Crystal record: Rh3CuGa2 (P-3m1)

Rh3CuGa2 was modelled from Rh3NiGa2 (P-3m1; itself a constructed crystal) by replacing Ni by Cu.

Structure relaxed by r2SCAN in our DFT code. Relaxed separately: the hybrid HSE06 (our DFT code), PBEsol (our DFT code) and the machine-learned potential PET-OMat-S.

Computing times, on virtual CPUs of a shared AMD EPYC server
Method | k-points | One run
r2SCAN (our DFT code) | 10×10×7 | 43 s on 1 CPU
PBEsol (our DFT code) | 10×10×7 | 26 s on 1 CPU
MN15-L (VASP) | 10×10×7 | not given
r2SCAN (our DFT code, second run) | 10×10×7 | 21 s on 1 CPU
HSE06 (our DFT code) | 8×8×6 | 40 s on 4 CPUs
PET-OMat-S | n/a | under 1 s on 1 CPU
PBEsol+DMFT (w2dynamics) | 12×12×8 | not given
One run is the wall time to compute the 6-atom cell from scratch, at fixed geometry with those k-points, plus any analysis of its bands, orbitals and charges, which differs between methods. DMFT's k-points and times are for primitive cells, which can have fewer atoms, and one run covers its bands and all the iterations of its loop.

HSE06 tends to make a metal's bands too wide and its moments too large, so a GGA is often nearer to measurement. The density of states is a broadened average over interpolated bands, and can be 20% or more from the value at the Fermi level itself.

The crystal is trigonal (P-3m1). Its primitive cell in POSCAR format:
Rh3CuGa2
1.0
0 2.1023 -3.6414
0 2.1023 3.6414
5.1742 0 0
Cu Ga Rh
1 2 3
Direct
0 0 0
0.3333 0.6667 0.684
0.6667 0.3333 0.316
0 0 0.5
0.3333 0.6667 0.177
0.6667 0.3333 0.823

Formation energy (eV/atom): r2SCAN gives −0.565, HSE06 gives −0.721, PBEsol gives −0.534, PET-OMat-S gives −0.507
Volume per atom (Å³): r2SCAN gives 13.20, HSE06 gives 13.19, PBEsol gives 13.07, PET-OMat-S gives 13.64
Bulk modulus (GPa): PBEsol gives 218, PET-OMat-S gives 184
Density of states at E_F (states/eV per atom): r2SCAN gives 0.47, HSE06 gives 0.29, PBEsol gives 0.51
Shear modulus (GPa): PBEsol gives 87, PET-OMat-S gives 75
Debye temperature from elasticity (K): PBEsol gives 401, PET-OMat-S gives 374
Highest phonon at Γ (cm⁻¹): r2SCAN gives 243, HSE06 gives 249, PBEsol gives 246, PET-OMat-S gives 228

It has no band gap in r2SCAN, and the states at the Fermi level are mainly Rh d. It has none in HSE06 either. Dynamical mean-field theory (PBEsol+DMFT in w2dynamics; U = 4.5 eV and J = 0.67 eV on Rh d) describes the paramagnet at 600 K. Such results depend on U and J. The paramagnet is a Fermi liquid. It has a mass enhancement of 1.1 and no large unscreened d moment.

At 0 K, r2SCAN finds no imaginary vibration at the zone centre.